Relaxed structures: I-4 Zr3Te(110) on Pnma PrScO3(100)

2 cells of Zr3Te(110) on 2 of PrScO3(100), with [001] along [001]; the film is strained by +0.0% and −0.7% in the plane and +0.3% along its normal. The learned potential PET-MAD placed the film on the substrate, for up to three pairs of terminations. DFT then relaxed up to 6 Å on each side of the interface, with the rest of the substrate held and the rest of the film rigid, and the same atoms of each slab alone.

The interface (84 O, 28 Pr, 28 Sc, 16 Te and 48 Zr atoms), relaxed in r2SCAN+rVV10:
204
Lattice="5.6084 0 0 0 16.0757 0 0 0 50.4" pbc="T T F"
O 3.661 0.114 7.375
O 3.662 3.905 7.371
O 3.661 8.152 7.375
O 3.662 11.943 7.371
O 0.492 2.012 7.988
O 0.492 10.05 7.988
Pr 2.896 6.031 8.068
Pr 2.896 14.069 8.068
Sc 5.443 0.099 8.318
Sc 5.44 3.925 8.317
Sc 5.443 8.136 8.318
Sc 5.44 11.963 8.317
Pr 2.772 2.014 8.428
O 5.229 6.031 8.359
Pr 2.772 10.052 8.428
O 5.229 14.069 8.359
O 1.619 4.414 9.43
O 1.619 7.642 9.431
O 1.619 12.452 9.43
O 1.619 15.679 9.431
O 4.505 0.393 10.043
O 4.503 3.623 10.042
O 4.505 8.43 10.043
O 4.503 11.661 10.042
Pr 0.098 6.029 10.844
Pr 0.098 14.067 10.844
O 2.242 2.011 10.938
O 2.242 10.049 10.938
Sc 2.77 0.016 11.146
Sc 2.769 4.005 11.147
Sc 2.77 8.053 11.146
Sc 2.769 12.043 11.147
O 3.337 6.03 11.28
O 3.337 14.068 11.28
Pr 5.54 2.01 11.479
Pr 5.54 10.048 11.479
O 1.121 4.461 12.34
O 1.121 7.596 12.34
O 1.121 12.499 12.34
O 1.121 15.634 12.34
O 3.925 0.442 12.909
O 3.925 3.577 12.909
O 3.925 8.48 12.909
O 3.925 11.615 12.909
Pr 2.726 6.028 13.763
Pr 2.726 14.066 13.763
O 0.584 2.01 13.863
O 0.584 10.047 13.863
Sc 0 0 14.076
Sc 0 4.019 14.076
Sc 0 8.038 14.076
Sc 0 12.057 14.076
O 5.025 6.028 14.289
O 5.025 14.066 14.289
Pr 2.883 2.01 14.388
Pr 2.883 10.047 14.388
O 1.683 4.461 15.242
O 1.683 7.596 15.242
O 1.683 12.499 15.242
O 1.683 15.634 15.242
O 4.488 0.442 15.811
O 4.488 3.577 15.811
O 4.488 8.48 15.811
O 4.488 11.615 15.811
Pr 0.079 6.028 16.665
Pr 0.079 14.066 16.665
O 2.221 2.01 16.765
O 2.221 10.047 16.765
Sc 2.804 0 16.978
Sc 2.804 4.019 16.978
Sc 2.804 8.038 16.978
Sc 2.804 12.057 16.978
O 3.388 6.028 17.191
O 3.388 14.066 17.191
Pr 5.53 2.01 17.291
Pr 5.53 10.047 17.291
O 1.121 4.461 18.145
O 1.121 7.596 18.145
O 1.121 12.499 18.145
O 1.121 15.634 18.145
O 3.925 0.442 18.714
O 3.925 3.577 18.714
O 3.925 8.48 18.714
O 3.925 11.615 18.714
Pr 2.726 6.028 19.568
Pr 2.726 14.066 19.568
O 0.584 2.01 19.667
O 0.584 10.047 19.667
Sc 0 0 19.88
Sc 0 4.019 19.88
Sc 0 8.038 19.88
Sc 0 12.057 19.88
O 5.025 6.028 20.093
O 5.025 14.066 20.093
Pr 2.883 2.01 20.193
Pr 2.883 10.047 20.193
O 1.683 4.461 21.047
O 1.683 7.596 21.047
O 1.683 12.499 21.047
O 1.683 15.634 21.047
O 4.485 0.413 21.614
O 4.475 3.553 21.604
O 4.475 8.473 21.606
O 4.474 11.645 21.594
Pr 0.056 14.073 22.435
Pr 0.096 6.034 22.498
O 2.246 1.987 22.574
O 2.261 10.056 22.568
Sc 2.809 0.006 22.787
Sc 2.816 4.022 22.797
Sc 2.809 8.015 22.8
Sc 2.802 12.054 22.773
O 3.382 6.019 23.039
Pr 5.558 10.054 23.02
O 3.36 14.068 22.967
Pr 5.546 1.994 23.072
O 1.064 4.298 23.817
O 1.08 7.745 23.87
O 1.072 12.519 23.931
O 1.087 15.624 23.962
O 3.928 0.406 24.541
O 3.891 11.652 24.514
O 3.912 3.613 24.569
O 3.885 8.381 24.592
O 0.481 10.075 25.35
Pr 2.592 14.039 25.277
O 0.508 1.984 25.512
Sc 0.069 3.985 25.55
O 5.409 6.041 25.61
Pr 2.974 6.058 25.561
Sc 0.045 8.109 25.619
Sc 0.003 0.003 25.712
Sc 5.557 12.016 25.681
Pr 2.747 10.027 25.93
Pr 2.835 1.98 26.023
O 4.897 14.063 26.012
O 1.741 12.316 26.693
O 1.739 15.72 26.758
O 1.751 4.238 26.92
O 1.655 7.825 27.027
Zr 0.347 6.002 27.712
Zr 4.465 14.046 28.037
Zr 0.584 2.988 28.597
Zr 3.421 4.442 28.688
Zr 1.341 12.385 28.717
Zr 1.385 15.572 28.816
Zr 3.474 7.506 28.894
Zr 3.841 10.793 28.864
Zr 0.807 8.978 28.961
Zr 3.744 1.098 29.239
Zr 0.39 5.743 30.5
Zr 3.555 13.669 30.623
Te 2.214 3.288 31.002
Te 5.44 11.286 31.055
Te 2.066 7.95 31.496
Te 5.106 15.979 31.506
Zr 5.024 2.825 31.643
Zr 2.589 10.87 31.706
Zr 2.305 0.529 32.005
Zr 4.891 8.594 31.967
Zr 3.602 5.622 32.223
Zr 0.992 13.667 32.231
Zr 0.915 6.118 33.772
Zr 3.72 14.155 33.772
Zr 2.115 3.114 33.939
Zr 4.919 11.152 33.939
Zr 5.16 0.882 34.269
Zr 2.355 8.92 34.269
Te 4.91 3.816 34.392
Te 2.106 11.854 34.392
Te 2.365 0.394 34.953
Te 5.169 8.431 34.953
Zr 3.428 6.019 35.515
Zr 0.624 14.057 35.515
Zr 3.574 2.588 36.73
Zr 0.77 10.626 36.73
Zr 1.034 4.328 36.831
Zr 3.838 12.366 36.831
Zr 1.037 7.302 37.174
Zr 3.842 15.34 37.174
Zr 0.767 1.009 37.279
Zr 3.571 9.047 37.279
Zr 3.427 5.627 38.506
Zr 0.623 13.665 38.506
Te 5.173 3.197 39.028
Te 2.369 11.235 39.028
Te 4.917 7.854 39.601
Te 2.113 15.892 39.601
Zr 2.362 2.762 39.797
Zr 5.167 10.8 39.797
Zr 4.939 0.504 40.139
Zr 2.134 8.542 40.139
Zr 0.86 5.528 40.251
Zr 3.665 13.566 40.251
Zr 3.506 6.155 41.606
Zr 0.702 14.193 41.606
Zr 4.913 3.089 41.875
Zr 2.109 11.127 41.875
Zr 2.552 0.857 42.234
Zr 5.357 8.895 42.234
Te 2.084 3.824 42.626
Te 4.888 11.862 42.626
Te 5.349 0.45 43.188
Te 2.545 8.488 43.188

The strained slab of I-4 Zr3Te(110) alone (16 Te and 48 Zr atoms), relaxed in r2SCAN+rVV10:
64
Lattice="5.6084 0 0 0 16.0757 0 0 0 28.8" pbc="T T F"
Zr 0.762 5.998 6.649
Zr 3.568 14.035 6.649
Zr 0.642 2.805 7.564
Zr 3.447 10.843 7.564
Zr 3.731 4.49 7.807
Zr 0.926 12.528 7.806
Zr 3.701 7.361 8.104
Zr 0.898 15.398 8.103
Zr 3.509 0.983 8.158
Zr 0.705 9.02 8.157
Zr 0.507 5.664 9.41
Zr 3.312 13.702 9.41
Te 2.258 3.25 9.931
Te 5.063 11.288 9.931
Te 2.008 7.862 10.521
Te 4.812 15.9 10.521
Zr 5.054 2.754 10.559
Zr 2.25 10.792 10.559
Zr 2.026 0.533 10.902
Zr 4.83 8.572 10.902
Zr 3.599 5.563 11.177
Zr 0.795 13.601 11.177
Zr 0.804 6.073 12.706
Zr 3.608 14.111 12.706
Zr 2.003 3.069 12.873
Zr 4.808 11.107 12.873
Zr 5.048 0.837 13.203
Zr 2.244 8.875 13.203
Te 4.799 3.771 13.326
Te 1.995 11.809 13.326
Te 2.254 0.348 13.886
Te 5.058 8.386 13.886
Zr 3.317 5.974 14.449
Zr 0.512 14.012 14.449
Zr 3.463 2.543 15.664
Zr 0.658 10.581 15.664
Zr 0.923 4.283 15.764
Zr 3.727 12.321 15.764
Zr 0.926 7.257 16.108
Zr 3.73 15.295 16.108
Zr 0.656 0.964 16.213
Zr 3.46 9.002 16.213
Zr 3.316 5.582 17.439
Zr 0.511 13.62 17.439
Te 5.062 3.152 17.962
Te 2.257 11.19 17.962
Te 4.806 7.809 18.535
Te 2.002 15.847 18.535
Zr 2.251 2.717 18.731
Zr 5.055 10.755 18.731
Zr 4.827 0.459 19.073
Zr 2.023 8.497 19.073
Zr 0.749 5.483 19.185
Zr 3.553 13.521 19.185
Zr 3.394 6.11 20.54
Zr 0.59 14.148 20.54
Zr 4.802 3.044 20.809
Zr 1.998 11.082 20.809
Zr 2.441 0.812 21.168
Zr 5.245 8.85 21.168
Te 1.972 3.779 21.56
Te 4.777 11.817 21.56
Te 5.238 0.405 22.122
Te 2.433 8.443 22.122

The interface (84 O, 28 Pr, 28 Sc, 16 Te and 48 Zr atoms), relaxed in r2SCAN+rVV10:
204
Lattice="5.6084 0 0 0 16.0757 0 0 0 50.4" pbc="T T F"
O 3.661 0.114 7.585
O 3.662 3.905 7.581
O 3.661 8.152 7.585
O 3.662 11.943 7.581
O 0.492 2.012 8.199
O 0.492 10.05 8.199
Pr 2.896 6.031 8.278
Pr 2.896 14.069 8.278
Sc 5.443 0.099 8.528
Sc 5.44 3.925 8.527
Sc 5.443 8.136 8.528
Sc 5.44 11.963 8.527
Pr 2.772 2.014 8.638
O 5.229 6.031 8.569
Pr 2.772 10.052 8.638
O 5.229 14.069 8.569
O 1.619 4.414 9.641
O 1.619 7.642 9.642
O 1.619 12.452 9.641
O 1.619 15.679 9.642
O 4.505 0.393 10.254
O 4.503 3.623 10.253
O 4.505 8.43 10.254
O 4.503 11.661 10.253
O 2.242 2.011 11.149
Pr 0.098 6.029 11.054
O 2.242 10.049 11.149
Pr 0.098 14.067 11.054
Sc 2.77 0.016 11.357
Sc 2.769 4.005 11.357
Sc 2.77 8.053 11.357
Sc 2.769 12.043 11.357
O 3.337 6.03 11.49
O 3.337 14.068 11.49
Pr 5.54 2.01 11.69
Pr 5.54 10.048 11.69
O 1.121 4.461 12.55
O 1.121 7.596 12.55
O 1.121 12.499 12.55
O 1.121 15.634 12.55
O 3.925 0.442 13.119
O 3.925 3.577 13.119
O 3.925 8.48 13.119
O 3.925 11.615 13.119
Pr 2.726 6.028 13.973
Pr 2.726 14.066 13.973
O 0.584 2.01 14.073
O 0.584 10.047 14.073
Sc 0 0 14.286
Sc 0 4.019 14.286
Sc 0 8.038 14.286
Sc 0 12.057 14.286
O 5.025 6.028 14.499
O 5.025 14.066 14.499
Pr 2.883 2.01 14.599
Pr 2.883 10.047 14.599
O 1.683 4.461 15.453
O 1.683 7.596 15.453
O 1.683 12.499 15.453
O 1.683 15.634 15.453
O 4.488 0.442 16.022
O 4.488 3.577 16.022
O 4.488 8.48 16.022
O 4.488 11.615 16.022
Pr 0.079 6.028 16.876
Pr 0.079 14.066 16.876
O 2.221 2.01 16.975
O 2.221 10.047 16.975
Sc 2.804 0 17.188
Sc 2.804 4.019 17.188
Sc 2.804 8.038 17.188
Sc 2.804 12.057 17.188
O 3.388 6.028 17.401
O 3.388 14.066 17.401
Pr 5.53 2.01 17.501
Pr 5.53 10.047 17.501
O 1.121 4.461 18.355
O 1.121 7.596 18.355
O 1.121 12.499 18.355
O 1.121 15.634 18.355
O 3.925 0.442 18.924
O 3.925 3.577 18.924
O 3.925 8.48 18.924
O 3.925 11.615 18.924
Pr 2.726 6.028 19.778
Pr 2.726 14.066 19.778
O 0.584 2.01 19.878
O 0.584 10.047 19.878
Sc 0 0 20.091
Sc 0 4.019 20.091
Sc 0 8.038 20.091
Sc 0 12.057 20.091
O 5.025 6.028 20.304
O 5.025 14.066 20.304
Pr 2.883 2.01 20.403
Pr 2.883 10.047 20.403
O 1.683 4.461 21.257
O 1.683 7.596 21.257
O 1.683 12.499 21.257
O 1.683 15.634 21.257
O 4.488 0.502 21.795
O 4.48 3.623 21.846
O 4.481 8.413 21.836
O 4.495 11.564 21.771
Pr 0.076 6.058 22.679
Pr 0.076 14.012 22.73
O 2.23 2.042 22.797
O 2.274 10.015 22.849
Sc 2.818 0.026 22.907
Sc 2.839 12.063 22.907
Sc 2.813 8.005 23.039
O 3.341 14.083 23.032
Sc 2.824 4.034 23.053
Pr 5.526 2.044 23.3
O 3.397 6.017 23.314
Pr 5.529 10.002 23.304
O 1.211 12.399 24.11
O 1.155 15.697 24.074
O 1.086 4.459 24.182
O 1.115 7.589 24.24
O 4.022 11.706 24.578
O 3.878 0.387 24.692
O 3.979 3.541 24.789
O 3.989 8.419 24.773
Pr 2.775 14.122 25.413
O 5.069 14.037 25.492
O 0.401 10.106 25.644
O 0.473 1.92 25.725
Pr 2.725 6.158 25.711
Sc 5.594 15.935 25.684
Pr 2.711 10.239 25.845
Sc 0.037 12.147 25.839
Sc 0.105 4.018 25.883
Sc 0.033 8.147 26.133
Pr 2.795 1.921 26.197
O 5.054 5.919 26.47
O 1.968 8.16 26.834
O 1.835 12.533 26.784
O 1.912 4.08 26.883
O 1.461 15.521 27.086
Zr 0.503 0.627 28.602
Zr 1.374 13.618 28.551
Zr 4.484 5.868 28.656
Zr 3.068 8.568 28.663
Te 4.2 14.412 28.851
Zr 1.72 3.475 28.968
Zr 4.484 11.409 29.159
Te 1.628 6.275 29.3
Te 4.518 2.956 29.386
Te 1.66 10.896 29.569
Zr 2.867 0.569 30.232
Zr 0.033 8.497 30.265
Zr 2.948 13.212 31.376
Zr 0.389 14.941 31.412
Zr 0.134 5.09 31.472
Zr 3.3 6.918 31.597
Zr 0.411 1.871 31.793
Zr 2.997 3.55 31.944
Zr 3.228 9.898 31.88
Zr 0.16 11.617 31.968
Zr 2.813 0.162 33.152
Zr 0.023 8.189 33.249
Te 1.749 5.795 33.738
Te 4.553 13.833 33.738
Te 4.29 2.373 34.285
Te 1.486 10.411 34.285
Zr 4.544 5.306 34.416
Zr 1.74 13.344 34.416
Zr 1.495 3.073 34.751
Zr 4.299 11.111 34.751
Zr 0.298 0.074 34.914
Zr 3.102 8.112 34.914
Zr 3.099 0.68 36.512
Zr 0.295 8.718 36.512
Zr 1.495 5.714 36.679
Zr 4.299 13.752 36.679
Zr 4.54 3.482 37.009
Zr 1.735 11.52 37.009
Te 4.29 6.416 37.132
Te 1.486 14.454 37.132
Te 1.745 2.994 37.693
Te 4.549 11.031 37.693
Zr 0.004 0.581 38.255
Zr 2.808 8.619 38.255
Zr 2.969 5.183 39.427
Zr 0.165 13.22 39.427
Zr 0.407 6.906 39.57
Zr 3.211 14.944 39.57
Zr 3.144 1.852 40.01
Zr 0.148 3.559 40.015
Zr 0.34 9.89 40.01
Zr 2.953 11.597 40.015
Zr 0.005 0.254 41.202
Zr 2.809 8.291 41.202
Te 4.447 5.821 41.875
Te 1.642 13.859 41.875
Zr 1.647 5.241 42.119
Zr 4.452 13.279 42.119
Zr 4.326 3.045 42.594
Zr 1.522 11.083 42.594
Zr 3.231 0.018 42.776
Te 1.495 2.38 42.796
Zr 0.427 8.056 42.776
Te 4.299 10.418 42.796

The strained slab of I-4 Zr3Te(110) alone (16 Te and 48 Zr atoms), relaxed in r2SCAN+rVV10:
64
Lattice="5.6084 0 0 0 16.0757 0 0 0 28" pbc="T T F"
Zr 0.363 0.67 7.031
Te 1.452 6.353 6.96
Zr 3.168 8.707 7.031
Te 4.256 14.39 6.96
Zr 4.288 5.802 7.176
Zr 1.484 13.84 7.176
Zr 1.597 3.483 7.549
Zr 4.402 11.521 7.548
Te 4.38 2.938 7.753
Te 1.576 10.976 7.753
Zr 2.814 0.461 8.51
Zr 0.01 8.499 8.511
Zr 0.139 5.178 9.709
Zr 2.943 13.216 9.709
Zr 3.176 6.939 9.763
Zr 0.372 14.977 9.763
Zr 0.362 1.887 10.113
Zr 3.166 9.925 10.113
Zr 2.948 3.601 10.258
Zr 0.144 11.639 10.258
Zr 2.785 0.169 11.505
Zr 5.59 8.207 11.505
Te 1.722 5.811 12.027
Te 4.526 13.849 12.027
Te 4.263 2.389 12.573
Te 1.459 10.427 12.573
Zr 4.517 5.322 12.705
Zr 1.713 13.36 12.705
Zr 1.469 3.088 13.039
Zr 4.273 11.126 13.039
Zr 0.271 0.09 13.202
Zr 3.075 8.128 13.202
Zr 3.073 0.696 14.8
Zr 0.269 8.734 14.8
Zr 1.468 5.73 14.968
Zr 4.272 13.768 14.968
Zr 4.513 3.498 15.297
Zr 1.709 11.536 15.297
Te 4.264 6.432 15.42
Te 1.459 14.47 15.42
Te 1.718 3.01 15.981
Te 4.523 11.047 15.981
Zr 5.585 0.597 16.544
Zr 2.781 8.635 16.544
Zr 2.943 5.199 17.715
Zr 0.139 13.236 17.715
Zr 0.38 6.922 17.858
Zr 3.184 14.96 17.858
Zr 3.118 1.868 18.298
Zr 0.122 3.575 18.304
Zr 0.314 9.905 18.298
Zr 2.926 11.613 18.304
Zr 5.587 0.27 19.491
Zr 2.783 8.307 19.491
Te 4.42 5.837 20.163
Te 1.616 13.875 20.163
Zr 1.621 5.257 20.408
Zr 4.425 13.295 20.408
Zr 4.3 3.061 20.882
Zr 1.495 11.099 20.882
Zr 3.204 0.034 21.064
Te 1.469 2.396 21.084
Zr 0.4 8.072 21.064
Te 4.273 10.434 21.084

The interface (84 O, 28 Pr, 28 Sc, 16 Te and 48 Zr atoms), relaxed in r2SCAN+rVV10:
204
Lattice="5.6084 0 0 0 16.0757 0 0 0 50.4" pbc="T T F"
O 3.661 0.114 7.208
O 3.662 3.905 7.204
O 3.661 8.152 7.208
O 3.662 11.943 7.204
O 0.492 2.012 7.821
O 0.492 10.05 7.821
Pr 2.896 6.031 7.901
Pr 2.896 14.069 7.901
Sc 5.44 3.925 8.149
Sc 5.44 11.963 8.149
Sc 5.443 0.099 8.151
O 5.229 6.031 8.192
Sc 5.443 8.136 8.151
O 5.229 14.069 8.192
Pr 2.772 2.014 8.261
Pr 2.772 10.052 8.261
O 1.619 4.414 9.263
O 1.619 7.642 9.264
O 1.619 12.452 9.263
O 1.619 15.679 9.264
O 4.505 0.393 9.876
O 4.503 3.623 9.875
O 4.505 8.43 9.876
O 4.503 11.661 9.875
Pr 0.098 6.029 10.677
Pr 0.098 14.067 10.677
O 2.242 2.011 10.771
O 2.242 10.049 10.771
Sc 2.77 0.016 10.979
Sc 2.769 4.005 10.979
Sc 2.77 8.053 10.979
Sc 2.769 12.043 10.979
O 3.337 6.03 11.112
O 3.337 14.068 11.112
Pr 5.54 2.01 11.312
Pr 5.54 10.048 11.312
O 1.121 4.461 12.173
O 1.121 7.596 12.173
O 1.121 12.499 12.173
O 1.121 15.634 12.173
O 3.925 0.442 12.742
O 3.925 3.577 12.742
O 3.925 8.48 12.742
O 3.925 11.615 12.742
Pr 2.726 6.028 13.596
Pr 2.726 14.066 13.596
O 0.584 2.01 13.695
O 0.584 10.047 13.695
Sc 0 0 13.908
Sc 0 4.019 13.908
Sc 0 8.038 13.908
Sc 0 12.057 13.908
O 5.025 6.028 14.121
O 5.025 14.066 14.121
Pr 2.883 2.01 14.221
Pr 2.883 10.047 14.221
O 1.683 4.461 15.075
O 1.683 7.596 15.075
O 1.683 12.499 15.075
O 1.683 15.634 15.075
O 4.488 0.442 15.644
O 4.488 3.577 15.644
O 4.488 8.48 15.644
O 4.488 11.615 15.644
Pr 0.079 6.028 16.498
Pr 0.079 14.066 16.498
O 2.221 2.01 16.598
O 2.221 10.047 16.598
Sc 2.804 0 16.811
Sc 2.804 4.019 16.811
Sc 2.804 8.038 16.811
Sc 2.804 12.057 16.811
O 3.388 6.028 17.024
O 3.388 14.066 17.024
Pr 5.53 2.01 17.123
Pr 5.53 10.047 17.123
O 1.121 4.461 17.977
O 1.121 7.596 17.977
O 1.121 12.499 17.977
O 1.121 15.634 17.977
O 3.925 0.442 18.547
O 3.925 3.577 18.547
O 3.925 8.48 18.547
O 3.925 11.615 18.547
Pr 2.726 6.028 19.401
Pr 2.726 14.066 19.401
O 0.584 2.01 19.5
O 0.584 10.047 19.5
Sc 0 0 19.713
Sc 0 4.019 19.713
Sc 0 8.038 19.713
Sc 0 12.057 19.713
O 5.025 6.028 19.926
O 5.025 14.066 19.926
Pr 2.883 2.01 20.026
Pr 2.883 10.047 20.026
O 1.683 4.461 20.88
O 1.683 7.596 20.88
O 1.683 12.499 20.88
O 1.683 15.634 20.88
O 4.484 0.489 21.408
O 4.467 3.604 21.432
O 4.467 8.433 21.431
O 4.489 11.578 21.419
Pr 0.071 6.041 22.27
O 2.261 10.015 22.442
Pr 0.095 14.046 22.393
O 2.265 2.033 22.498
Sc 2.847 16.071 22.544
Sc 2.819 4.057 22.617
Sc 2.806 8.022 22.641
Sc 2.828 12.031 22.574
O 3.346 14.066 22.706
Pr 5.521 2.03 22.902
O 3.387 6.026 22.871
Pr 5.534 10.003 22.925
O 1.036 7.592 23.72
O 1.145 12.371 23.696
O 1.124 4.484 23.841
O 1.253 15.731 23.811
O 4.029 0.365 24.296
O 3.999 3.637 24.331
O 4.001 8.434 24.343
O 3.945 11.681 24.321
Pr 2.871 14.134 25.084
O 5.185 14.086 25.094
O 0.413 1.966 25.239
Pr 2.745 5.994 25.247
O 0.452 10.075 25.291
Sc 0.066 12.132 25.431
Pr 2.709 1.968 25.51
Sc 0.12 15.982 25.477
Sc 0.063 4.003 25.559
Sc 0.097 8.043 25.584
Pr 2.786 10.051 25.686
O 4.963 5.926 26.187
O 1.937 7.925 26.165
O 1.806 12.569 26.419
O 1.889 3.996 26.483
O 1.905 15.917 26.644
Te 4.534 14.154 28.199
Te 4.535 2.463 28.253
Zr 4.668 5.564 28.384
Zr 1.615 13.05 28.393
Te 1.892 6.46 28.525
Zr 1.698 3.452 28.615
Zr 2.478 0.17 28.651
Te 1.663 10.233 28.686
Zr 4.44 11.182 28.983
Zr 5.519 8.243 29.655
Zr 5.463 0.4 30.408
Zr 2.727 8.363 30.768
Zr 4.368 13.396 30.996
Zr 4.152 3.168 31.065
Zr 1.593 5.325 31.068
Te 1.599 14.278 31.166
Te 4.417 6.055 31.339
Zr 1.433 11.344 31.342
Te 1.357 2.568 31.757
Te 4.229 10.604 31.846
Zr 3.127 0.262 32.419
Zr 0.24 8.207 32.636
Zr 0.136 4.875 33.67
Zr 2.941 12.912 33.67
Zr 2.676 6.615 33.77
Zr 5.481 14.652 33.77
Zr 5.477 1.551 34.114
Zr 2.673 9.588 34.114
Zr 2.943 3.295 34.219
Zr 0.139 11.333 34.219
Zr 0.285 7.892 35.432
Zr 3.089 15.93 35.432
Te 4.146 5.481 36.002
Te 1.341 13.519 36.002
Te 1.604 2.059 36.548
Te 4.409 10.097 36.548
Zr 1.351 4.992 36.68
Zr 4.155 13.03 36.68
Zr 4.399 2.759 37.014
Zr 1.595 10.796 37.014
Zr 2.793 7.798 37.177
Zr 5.597 15.835 37.177
Zr 2.817 0.344 38.74
Zr 0.013 8.382 38.74
Zr 4.372 5.382 38.941
Zr 1.568 13.42 38.941
Zr 1.376 3.14 39.312
Zr 4.18 11.178 39.312
Te 1.58 6.048 39.354
Te 4.384 14.086 39.354
Te 4.174 2.674 39.961
Te 1.37 10.712 39.961
Zr 0.264 0.224 40.439
Zr 3.068 8.261 40.439
Zr 2.913 4.913 41.739
Zr 0.109 12.951 41.739
Zr 5.505 6.608 41.751
Zr 2.701 14.646 41.751
Zr 2.597 1.503 42.074
Zr 5.401 9.541 42.074
Zr 0.159 3.055 42.334
Zr 2.963 11.093 42.334
Zr 2.865 7.922 43.208
Zr 0.061 15.96 43.208

The strained slab of I-4 Zr3Te(110) alone (16 Te and 48 Zr atoms), relaxed in r2SCAN+rVV10:
64
Lattice="5.6084 0 0 0 16.0757 0 0 0 28.8" pbc="T T F"
Te 1.155 5.456 6.7
Te 3.959 13.494 6.7
Te 4.41 2.05 7.216
Te 1.606 10.088 7.216
Zr 3.963 5.081 7.62
Zr 1.159 13.118 7.62
Zr 1.589 2.742 7.937
Zr 4.394 10.78 7.937
Zr 0.135 7.792 8.304
Zr 2.939 15.829 8.304
Zr 0.045 0.315 9.579
Zr 2.85 8.352 9.579
Zr 1.569 5.336 9.725
Zr 4.373 13.374 9.725
Zr 4.171 3.056 10.037
Zr 1.367 11.094 10.037
Te 4.39 6.006 10.299
Te 1.585 14.044 10.299
Te 1.362 2.652 10.823
Te 4.166 10.69 10.823
Zr 3.104 0.224 11.373
Zr 0.3 8.262 11.373
Zr 0.164 4.854 12.585
Zr 2.968 12.892 12.585
Zr 2.704 6.594 12.686
Zr 5.508 14.632 12.686
Zr 5.505 1.53 13.029
Zr 2.701 9.568 13.029
Zr 2.97 3.274 13.135
Zr 0.166 11.312 13.135
Zr 0.312 7.871 14.347
Zr 3.117 15.909 14.347
Te 4.173 5.46 14.917
Te 1.369 13.498 14.917
Te 1.632 2.038 15.464
Te 4.436 10.076 15.464
Zr 1.378 4.971 15.595
Zr 4.182 13.009 15.595
Zr 4.427 2.738 15.93
Zr 1.623 10.776 15.93
Zr 2.82 7.777 16.093
Zr 0.016 15.815 16.093
Zr 2.845 0.324 17.656
Zr 0.04 8.361 17.656
Zr 4.4 5.361 17.857
Zr 1.596 13.399 17.857
Zr 1.403 3.12 18.227
Zr 4.208 11.158 18.227
Te 1.607 6.027 18.27
Te 4.411 14.065 18.27
Te 4.202 2.654 18.877
Te 1.398 10.691 18.877
Zr 0.291 0.203 19.354
Zr 3.095 8.241 19.354
Zr 2.941 4.892 20.654
Zr 5.533 6.587 20.667
Zr 0.137 12.93 20.654
Zr 2.729 14.625 20.667
Zr 2.624 1.482 20.99
Zr 5.429 9.52 20.99
Zr 0.186 3.034 21.25
Zr 2.99 11.072 21.25
Zr 2.893 7.901 22.123
Zr 0.088 15.939 22.123
